Relaxed structures: P63/mmc Ti(0001) on Fm-3m BaF2(111)

9 cells of Ti(0001) on 4 of BaF2(111), with [2-1-10] along [10-1]; the film is strained by −1.0% and −1.0% in the plane and +0.7% along its normal. The learned potential PET-MAD placed the film on the substrate, for up to three pairs of terminations. DFT then relaxed up to 6 Å on each side of the interface, with the rest of the substrate held and the rest of the film rigid, and the same atoms of each slab alone.

The interface (Ba24F48Ti45), relaxed in r2SCAN+rVV10:
117
Lattice="8.7048 0 0 -4.3524 7.5386 0 0 0 44.8" pbc="T T F"
F -2.176 3.768 6.885
F 2.177 3.768 6.885
F -4.352 7.537 6.885
F 0.001 7.537 6.885
Ba 2.173 1.251 7.71
Ba 6.526 1.251 7.71
Ba -0.003 5.02 7.71
Ba 4.349 5.02 7.71
F -0.001 2.509 8.617
F 4.352 2.509 8.617
F -2.177 6.278 8.617
F 2.175 6.278 8.617
F 2.177 1.258 10.354
F 6.529 1.258 10.354
F 0.001 5.028 10.354
F 4.353 5.028 10.354
Ba -0.005 2.512 11.264
Ba 4.348 2.512 11.264
Ba -2.181 6.282 11.264
Ba 2.172 6.282 11.264
F 0 0 12.165
F 4.352 0 12.165
F -2.176 3.769 12.165
F 2.176 3.769 12.165
F 0 2.513 13.942
F 4.352 2.513 13.942
F -2.176 6.282 13.942
F 2.176 6.282 13.942
Ba 0 0 14.83
Ba 4.352 0 14.83
Ba -2.176 3.769 14.83
Ba 2.176 3.769 14.83
F 2.176 1.256 15.719
F 6.529 1.256 15.719
F 0 5.026 15.719
F 4.352 5.026 15.719
F 0 0 17.495
F 4.352 0 17.495
F -2.176 3.769 17.495
F 2.176 3.769 17.495
Ba 2.176 1.256 18.384
Ba 6.529 1.256 18.384
Ba 0 5.026 18.384
Ba 4.352 5.026 18.384
F 0 2.513 19.272
F 4.352 2.513 19.272
F -2.176 6.282 19.272
F 2.176 6.282 19.272
F 2.176 1.256 21.049
F 6.529 1.256 21.049
F 0 5.026 21.049
F 4.352 5.026 21.049
Ba 0.003 2.514 21.939
Ba 4.35 2.514 21.936
Ba 2.177 6.279 21.939
Ba -2.177 6.282 21.954
F 4.358 0.003 22.845
F 2.177 3.769 22.829
F 6.529 3.763 22.845
F 8.7 0.003 22.85
F 0.054 2.545 24.604
F 4.299 2.544 24.602
F 2.175 6.219 24.604
F -2.175 6.281 24.648
Ba 4.373 0.014 25.542
Ba 6.528 3.745 25.542
Ba 2.178 3.769 25.545
Ba 8.685 0.011 25.551
F 6.529 1.256 26.203
F 2.178 0.403 27.305
F 5.091 5.449 27.304
F -0.747 5.457 27.323
Ti 6.523 1.259 28.331
Ti -2.203 6.296 28.704
Ti 0.682 1.279 28.818
Ti 3.657 1.277 28.808
Ti -0.753 3.746 28.813
Ti 5.075 3.732 28.807
Ti 0.731 6.316 28.812
Ti 3.585 6.307 28.819
Ti 2.161 3.777 28.898
Ti -0.794 2.074 30.975
Ti 2.164 2.091 31.004
Ti 5.114 2.072 30.978
Ti 0.708 4.617 31.006
Ti 3.623 4.616 31.003
Ti -2.197 4.663 30.961
Ti -3.614 7.112 30.976
Ti -0.785 7.107 30.961
Ti 2.158 7.187 30.975
Ti 0.719 1.259 33.342
Ti 3.62 1.259 33.342
Ti 6.522 1.259 33.342
Ti -0.732 3.772 33.342
Ti 2.169 3.772 33.342
Ti 5.071 3.772 33.342
Ti -2.183 6.285 33.342
Ti 0.719 6.285 33.342
Ti 3.62 6.285 33.342
Ti -0.733 2.097 35.719
Ti 2.169 2.097 35.719
Ti 5.07 2.097 35.719
Ti -2.184 4.61 35.719
Ti 0.718 4.61 35.719
Ti 3.62 4.61 35.719
Ti -3.634 7.123 35.719
Ti -0.733 7.123 35.719
Ti 2.169 7.123 35.719
Ti 0.709 1.261 37.901
Ti 3.61 1.261 37.901
Ti 6.512 1.261 37.901
Ti -0.742 3.774 37.901
Ti 2.159 3.774 37.901
Ti 5.061 3.774 37.901
Ti -2.193 6.287 37.901
Ti 0.709 6.287 37.901
Ti 3.61 6.287 37.901

The strained slab of P63/mmc Ti(0001) alone (Ti45), relaxed in r2SCAN+rVV10:
45
Lattice="8.7048 0 0 -4.3524 7.5386 0 0 0 22.4" pbc="T T F"
Ti -2.204 6.297 6.65
Ti 0.7 1.271 6.662
Ti 3.6 1.272 6.663
Ti 6.502 1.272 6.655
Ti -0.75 3.785 6.664
Ti 2.149 3.784 6.653
Ti 5.05 3.784 6.662
Ti 0.699 6.295 6.662
Ti 3.601 6.295 6.664
Ti -0.741 2.099 8.828
Ti 2.163 2.105 8.829
Ti 5.069 2.099 8.829
Ti -2.19 4.619 8.827
Ti 0.717 4.613 8.831
Ti 3.611 4.612 8.829
Ti -3.635 7.125 8.828
Ti -0.742 7.125 8.827
Ti 2.163 7.131 8.828
Ti 0.726 1.255 11.203
Ti 3.627 1.255 11.203
Ti 6.529 1.255 11.203
Ti -0.725 3.768 11.203
Ti 2.177 3.768 11.203
Ti 5.078 3.768 11.203
Ti -2.176 6.281 11.203
Ti 0.726 6.281 11.203
Ti 3.628 6.281 11.203
Ti -0.725 2.092 13.58
Ti 2.176 2.092 13.58
Ti 5.078 2.092 13.58
Ti -2.176 4.605 13.58
Ti 0.725 4.605 13.58
Ti 3.627 4.605 13.58
Ti -3.627 7.118 13.58
Ti -0.725 7.118 13.58
Ti 2.176 7.118 13.58
Ti 0.716 1.257 15.762
Ti 3.618 1.257 15.762
Ti 6.519 1.257 15.762
Ti -0.735 3.77 15.762
Ti 2.167 3.77 15.762
Ti 5.068 3.77 15.762
Ti -2.186 6.282 15.762
Ti 0.716 6.282 15.762
Ti 3.618 6.282 15.762
